Relaxed structures from a DFT study of interstitial H near the interface of amorphous HfO2 on amorphous InGa3Zn2O8

They can include metastable forms and reference structures, such as a clean host or a free molecule. Learned potentials proposed many of the starting structures, and made any amorphous part.

A periodic cell (Ga60HHf80In20O320Zn40, charge +1), relaxed in HSE06:
521
Lattice="11 11 0 -11 11 0 0 0 25.96" pbc="T T T"
O -4.748 8.411 0.011
O 6.264 8.396 0.008
Ga 0.856 4.852 0.162
Ga 0.855 15.854 0.169
O 0.63 1.344 0.398
O 0.635 12.345 0.396
Ga -9.211 9.373 0.56
Ga 1.794 9.366 0.562
O 4.501 5.75 0.73
O -6.721 10.992 0.663
O 4.292 10.988 0.668
O 4.495 16.753 0.731
O 0.474 19.104 0.846
O -0.734 5.85 0.93
O 0.466 8.108 0.852
O -7.578 8.465 0.908
O 3.428 8.46 0.908
O -0.737 16.852 0.936
Zn -6.242 12.893 0.991
Zn 4.761 12.892 0.992
In -1.25 2.438 1.105
In -1.25 13.437 1.104
O -3.286 9.962 1.294
O 7.704 9.968 1.294
O 1.814 5.513 1.651
O -3.828 5.853 1.7
Zn -3.71 11.847 1.691
Zn 7.288 11.851 1.698
O 1.812 16.516 1.656
O -3.826 16.851 1.704
Zn -3.936 7.969 1.772
Zn 7.066 7.965 1.775
In -1.219 9.798 1.824
In 9.772 9.803 1.831
O -9.968 10.377 1.958
O 1.04 10.377 1.955
Ga -6.514 9.776 2.089
Ga 4.491 9.773 2.096
Ga -9.602 12.29 2.146
Ga 1.401 12.292 2.145
O -4.787 13.62 2.137
O 6.211 13.623 2.142
Zn -5.309 15.578 2.071
Zn 5.689 15.584 2.067
O -7.855 13.027 2.19
O 3.15 13.028 2.194
Ga 0.499 6.772 2.255
Ga 0.496 17.777 2.257
O 0.582 3.021 2.403
In 3.455 6.762 2.443
O -2.001 7.777 2.35
O 0.588 14.025 2.4
In 3.451 17.769 2.442
O -1.999 18.784 2.353
O -2.096 3.733 2.549
Ga -2.115 5.622 2.527
O -1.655 11.852 2.469
O 9.337 11.855 2.476
O -2.098 14.728 2.548
Ga -2.114 16.615 2.53
Zn 2.598 3.845 2.693
Zn 2.605 14.849 2.69
O -5.797 8.078 2.856
O 5.208 8.074 2.858
O -5.233 11.049 2.973
O 5.769 11.05 2.994
O 1.713 7.845 3.139
O 1.709 18.849 3.141
O 4.21 4.906 3.364
O 4.213 15.915 3.365
O -0.416 5.794 3.539
O -7.665 10.168 3.478
O 3.336 10.162 3.479
O -0.414 16.794 3.543
Zn -3.458 13.88 3.607
Zn 7.542 13.89 3.606
Ga -9.496 9.653 3.73
Ga 1.503 9.65 3.726
Zn -6.957 12.011 3.706
Zn 4.038 12.007 3.707
Ga 0.138 4.067 3.888
Ga 0.149 15.069 3.886
O -0.716 9.633 3.976
O -0.72 20.634 3.982
O -9.84 11.749 4.093
O 1.162 11.75 4.088
O -2.821 6.043 4.298
O -2.819 17.044 4.299
In -1.972 7.955 4.489
Ga -4.266 10.643 4.457
Ga 6.741 10.645 4.475
In -0.924 11.785 4.495
In 10.075 11.78 4.504
In -1.967 18.954 4.497
O 1.873 4.272 4.566
O 1.884 15.27 4.564
Ga -5.577 7.872 4.704
Ga 5.433 7.866 4.705
O -3.926 8.879 4.682
O 7.079 8.879 4.691
O 3.462 6.888 4.877
O -2.984 11.949 4.938
O 3.46 17.905 4.88
O -0.77 2.953 5.036
O 8.021 11.947 4.959
O -0.766 13.959 5.032
O -4.402 14.562 5.091
O 6.603 14.558 5.099
Ga 3.442 16.063 5.149
Ga 3.44 5.045 5.151
O 3.686 12.913 5.312
O -7.325 12.96 5.282
Ga -3.796 5.191 5.551
O 1.601 9.299 5.583
Ga -3.789 16.187 5.553
O 1.597 20.299 5.586
O -5.116 6.435 5.712
O 5.894 6.434 5.721
O -5.15 11.236 5.959
O 5.879 11.225 5.997
In 1.888 12.229 6.027
In -9.105 12.251 6.019
Ga 2.745 8.016 6.11
Ga 2.748 19.027 6.125
Zn -5.94 13.906 6.165
Zn 5.058 13.91 6.16
O -6.442 8.693 6.332
O 4.554 8.684 6.321
O -1.283 7.89 6.444
O -1.286 18.894 6.459
O -0.224 0.314 6.573
O -0.207 11.318 6.561
Zn -0.006 9.314 6.673
Ga -3.576 12.095 6.748
Zn -0.001 20.316 6.683
Ga -0.571 3.383 6.801
O 4.059 4.531 6.831
Ga 7.446 12.107 6.772
Ga -0.567 14.397 6.795
O 4.058 15.533 6.822
Ga -6.276 10.379 7.098
Ga 4.72 10.371 7.082
O 1.029 2.624 7.323
O -0.478 5.128 7.286
O -3.067 5.182 7.271
O 1.035 13.632 7.311
O -0.457 16.14 7.292
O -3.049 16.163 7.267
Zn -5.349 7.244 7.404
Zn 5.644 7.232 7.412
O -7.988 11.006 7.387
O 3.018 10.98 7.41
O -1.932 2.313 7.585
Ga -1.894 6.607 7.607
O -4.691 13.315 7.571
O -1.923 13.328 7.57
O 6.307 13.319 7.579
Ga -1.868 17.584 7.611
O 2.043 7.419 7.701
O 2.037 18.431 7.71
O -2.715 10.761 7.773
O 8.274 10.757 7.818
Zn 0.916 5.883 8.248
O -3.607 7.645 8.22
O 7.409 7.603 8.228
Ga 9.895 11.63 8.213
Ga -1.116 11.652 8.182
Zn 0.925 16.898 8.275
O 5.74 10.247 8.599
O -5.236 10.392 8.594
In -3.315 3.614 8.683
O 0.399 9.777 8.655
In -3.324 14.598 8.679
Ga 4.191 15.7 8.747
O 0.396 20.806 8.674
Ga 4.191 4.658 8.758
Ga -3.569 9.413 8.838
Ga 7.481 9.361 8.832
O -6.463 6.675 8.882
O 4.536 6.672 8.898
Ga -8.811 10.348 8.901
Ga 2.171 10.323 8.909
Zn 1.765 2.655 9.024
Zn 1.75 13.66 9.015
O -0.82 6.879 9.198
Zn -5.533 12.524 9.177
Zn 5.404 12.718 9.206
O -7.243 13.866 9.152
O 3.74 13.913 9.152
O -0.805 17.886 9.221
Ga 2.827 7.362 9.438
Ga 2.847 18.402 9.442
O -5.01 15.636 9.548
O 5.994 15.642 9.532
O 2.363 5.443 9.576
O -7.559 9.187 9.587
O 2.374 16.468 9.593
O 3.387 9.16 9.688
Ga -0.303 8.664 9.989
O -9.067 11.781 9.979
O 1.917 11.774 9.96
O -1.116 11.989 10.014
O 9.858 11.974 10.05
Ga -0.266 19.675 10.019
O -2.069 9.318 10.106
O 8.952 9.308 10.138
O -3.84 13.065 10.103
O 7.139 13.09 10.125
In -4.685 6.64 10.182
In 6.32 6.617 10.182
Ga 4.938 9.913 10.408
O -2.139 15.152 10.44
O -2.14 4.151 10.451
O -4.585 8.828 10.47
O 6.442 8.791 10.476
O 1.305 7.783 10.579
O 1.343 18.818 10.607
Ga -1.452 5.859 10.673
Ga -6.143 9.879 10.676
O 4.771 11.702 10.685
Ga -1.444 16.851 10.685
O 1.103 3.154 10.76
O -6.178 11.696 10.767
O 1.155 14.139 10.775
Ga -2.703 11.944 11.007
Ga 8.255 11.938 11.02
Zn -10.542 11.441 11.131
Zn 0.442 11.416 11.108
O -2.86 6.852 11.158
In -7.684 12.993 11.198
In 3.253 12.988 11.21
O -2.866 17.833 11.177
Ga 1.829 4.805 11.397
Ga 1.862 15.817 11.395
Zn -3.735 14.481 11.585
Zn 7.279 14.498 11.601
O 3.525 4.024 11.68
O -0.037 5.333 11.7
Ga -3.056 8.811 11.661
Ga 7.968 8.789 11.668
O 3.537 15 11.712
O -0.016 16.301 11.689
O 0.07 9.575 11.824
O -5.899 6.652 11.873
O 5.066 6.708 11.883
O 0.089 20.59 11.854
In -0.7 3.136 12.053
In -0.691 14.131 12.056
O -3.31 10.69 12.198
O 7.543 10.7 12.197
O -6.473 9.359 12.387
O 4.878 9.624 12.428
Ga 4.706 5.063 12.521
Ga 1.126 8.015 12.455
O -2.614 13.099 12.499
O 8.389 13.079 12.515
Ga 4.736 16.039 12.537
Ga 1.152 19.024 12.495
H 5.625 10.229 12.563
O 0.025 1.288 12.831
O 2.108 6.302 12.807
O 0.017 12.266 12.806
O 2.118 17.299 12.814
O 2.854 11.908 12.931
O -8.147 11.962 12.931
O -4.785 15.143 12.965
O 6.236 15.105 13.003
Zn 5.811 7.897 13.243
Zn -5.294 8.045 13.187
O 1.282 3.721 13.345
O -0.372 7.425 13.444
O -3.387 8.246 13.35
O 7.672 8.255 13.369
O 1.273 14.676 13.368
O -0.38 18.387 13.404
Zn -0.597 10.392 13.459
Zn -0.566 21.411 13.483
Zn -7.526 10.223 13.629
Zn 3.448 10.19 13.641
O -1.291 4.197 13.817
O -1.29 15.198 13.81
Hf 0.253 5.519 13.874
O 2.21 8.636 13.916
Hf 0.273 16.498 13.872
O 2.126 19.609 14.049
Hf 1.604 1.948 14.109
Hf -3.566 11.788 14.088
Hf 7.448 11.845 14.123
Hf 1.583 12.892 14.12
O 4.304 5.262 14.367
O 4.301 16.238 14.377
Zn -2.068 7.487 14.527
Zn -2.015 18.467 14.56
Hf 3.18 6.931 14.692
O -2.05 10.671 14.722
O 8.953 10.701 14.715
O -5.24 13.024 14.706
O 5.755 13.03 14.746
Hf 3.193 17.925 14.712
O 4.929 7.957 14.93
O -6.062 7.932 14.969
O 0.564 10.78 15.037
Hf -5.273 15.01 15.048
O -10.45 10.773 15.072
Hf 5.729 15.021 15.074
O -4.858 10.612 15.27
O 6.137 10.615 15.253
O -2.503 13.121 15.331
O 1.665 5.706 15.361
O 8.508 13.142 15.358
O 1.672 16.682 15.366
O -7.689 10.589 15.525
O 3.31 10.562 15.541
O 3.053 13.421 15.502
O -7.925 13.467 15.495
O -3.679 5.059 15.618
O -0.92 5.948 15.616
O -3.679 16.045 15.585
O -0.915 16.94 15.611
O 0.462 2.165 15.777
Hf -1.868 4.105 15.822
O 0.435 13.16 15.776
Hf -1.869 15.083 15.804
Hf -1.043 11.838 16.106
Hf 9.978 11.845 16.116
Hf -6.375 11.985 16.111
Hf 4.609 11.975 16.129
O -3.033 18.904 16.149
O -3.027 7.9 16.152
Hf -9.404 9.446 16.163
Hf 1.574 9.469 16.199
Hf -4.824 8.851 16.433
Hf 6.176 8.866 16.438
O 2.73 7.72 16.57
O 2.728 18.675 16.6
O 0.009 8.101 16.713
O 0.004 19.101 16.709
O -0.039 4.106 17.05
O -5.587 14.939 17.031
O -0.041 15.105 17.045
Hf 0.673 6.188 17.084
O 5.407 14.95 17.057
Hf 0.681 17.19 17.079
Hf 1.854 2.984 17.159
Hf 1.838 13.982 17.157
O 5.488 7.178 17.529
O -0.863 10.375 17.496
O 10.108 10.377 17.503
O -5.5 7.173 17.559
O -5.041 12.198 17.613
O 5.95 12.198 17.621
O -2.549 4.266 17.733
Hf -1.859 8.489 17.748
O -2.555 15.268 17.713
Hf -1.86 19.489 17.748
Hf -4.149 5.606 17.83
Hf -4.148 16.607 17.808
O -1.45 1.826 17.888
O -6.046 9.694 17.922
O -3.499 9.689 17.901
O 4.939 9.703 17.913
O 7.484 9.684 17.904
O -8.834 10.085 17.898
O 2.132 10.117 17.91
O -1.466 12.823 17.878
O -7.488 12.863 17.88
O 3.501 12.867 17.895
O 2.178 4.835 18
O 2.173 15.822 18.009
Hf -7.304 8.065 18.445
Hf 3.695 8.065 18.437
O 1.075 1.777 18.564
O 1.056 12.79 18.573
O -2.751 6.839 18.685
O -2.76 17.839 18.677
Hf -5.714 13.826 18.807
Hf 5.278 13.826 18.819
Hf -0.928 3.638 18.911
O -0.24 5.754 18.914
Hf -0.935 14.641 18.9
O -0.244 16.755 18.907
O 1.669 7.509 18.974
O 1.668 18.505 18.99
Hf -4.588 10.926 19.215
Hf 6.41 10.932 19.226
Hf -0.923 11.416 19.253
Hf 10.078 11.408 19.26
Hf -8.317 11.493 19.316
Hf 2.674 11.511 19.339
O -4.914 15.749 19.421
O -0.856 8.426 19.546
O 6.105 15.732 19.451
O -0.862 19.426 19.546
O 3.843 6.436 19.659
O 3.841 17.425 19.665
O -4.081 13.087 19.803
O 6.916 13.079 19.808
Hf 1.784 5.62 19.92
Hf 1.78 16.617 19.922
O -6.365 11.928 19.982
O 4.628 11.93 19.993
O -7.726 9.405 20.091
O 3.268 9.41 20.083
O -2.633 10.797 20.11
O 8.363 10.796 20.112
O -10.214 10.774 20.17
O 0.778 10.783 20.181
O 0.747 3.892 20.32
O -2.121 4.514 20.287
O 0.727 14.898 20.328
O -2.136 15.517 20.265
O -6.804 14.435 20.432
O 4.192 14.436 20.445
Hf -1.54 17.495 20.445
O -1.105 2.067 20.451
Hf -1.537 6.499 20.453
Hf 0.97 8.768 20.508
O -1.126 13.074 20.451
Hf 0.97 19.762 20.511
O -4.857 9.746 20.923
O 6.139 9.747 20.928
O -8.623 12.588 21.132
O 2.363 12.605 21.141
Hf 4.737 5.318 21.181
Hf 4.729 16.322 21.195
O 0.416 6.788 21.264
O -2.94 7.686 21.325
Hf -3.401 14.266 21.283
Hf 7.577 14.28 21.28
O 0.409 17.787 21.267
O -2.941 18.684 21.32
Hf 0.579 2.277 21.527
Hf 0.557 13.287 21.535
O 2.662 5.598 21.741
O 2.654 16.596 21.747
Hf -2.9 9.63 21.802
Hf 8.101 9.626 21.805
Hf 4.372 9.049 21.868
Hf -6.624 9.052 21.869
O -0.73 9.467 21.93
O -0.733 20.473 21.928
O -4.375 4.92 21.997
O -5.719 7.185 22.009
O 5.285 7.182 22.004
Hf -6.783 13.006 22.001
Hf 4.207 13.01 22.015
O -4.37 15.911 21.978
O 2.284 8.438 22.136
O 2.281 19.438 22.141
O -1.872 5.731 22.501
O -6.754 10.967 22.53
O 4.231 10.965 22.531
O -4.773 13.153 22.51
O 6.215 13.158 22.513
O -1.874 16.718 22.481
O -2.311 2.806 22.907
O -2.3 13.807 22.92
O -6.766 14.968 22.896
O 4.227 14.973 22.907
Hf -3.774 17.683 22.944
Hf -3.776 6.694 22.954
O 0.485 3.457 23.124
Hf 1.631 6.77 23.072
O 0.477 14.465 23.132
Hf 1.627 17.771 23.073
O 0.427 0.931 23.234
O 0.426 11.934 23.238
O -3.857 8.734 23.459
O 7.159 8.721 23.465
O -2.333 10.747 23.483
O 8.664 10.747 23.486
Hf -0.34 10.149 23.735
Hf -0.344 21.15 23.736
Hf -1.326 4.343 23.832
Hf -1.337 15.361 23.848
O 0.347 8.211 23.974
O -6.749 8.927 24.015
O 4.262 8.924 24.014
O -7.833 12.711 24.02
O 3.167 12.71 24.028
O 0.338 19.212 23.973
O 3.092 6.358 24.406
Hf -3.903 13.22 24.411
Hf 7.095 13.226 24.411
O 3.089 17.36 24.408
O 0.297 5.79 24.494
O -5.225 5.978 24.469
O 5.777 5.971 24.462
O 0.297 16.794 24.501
Hf -7.073 10.864 24.563
Hf 3.926 10.86 24.566
Hf 1.271 2.166 24.675
O -4.918 11.322 24.707
O 6.082 11.324 24.701
Hf 1.269 13.175 24.675
O -2.555 17.659 24.735
Hf 4.133 4.485 24.775
O -2.573 6.706 24.751
Hf 4.132 15.493 24.786
O -2.98 3.982 24.992
O -9.079 10.317 24.971
O 1.928 10.308 24.973
O -2.986 14.971 25.005
Hf -3.507 9.94 25.129
Hf 7.488 9.941 25.13
Hf -0.815 7.361 25.384
Hf -6.388 7.465 25.358
Hf 4.617 7.458 25.358
O -5.587 14.016 25.406
O 5.416 14.021 25.411
Hf -0.817 18.363 25.388
O -0.336 3.493 25.521
O 2.32 3.822 25.461
O -1.399 9.425 25.488
O -0.337 14.498 25.528
O 2.32 14.825 25.469
O -1.407 20.42 25.492
Zn -3.78 5.521 25.792
Zn -3.788 16.515 25.796
O -2.783 12.34 25.894
O 8.212 12.351 25.898
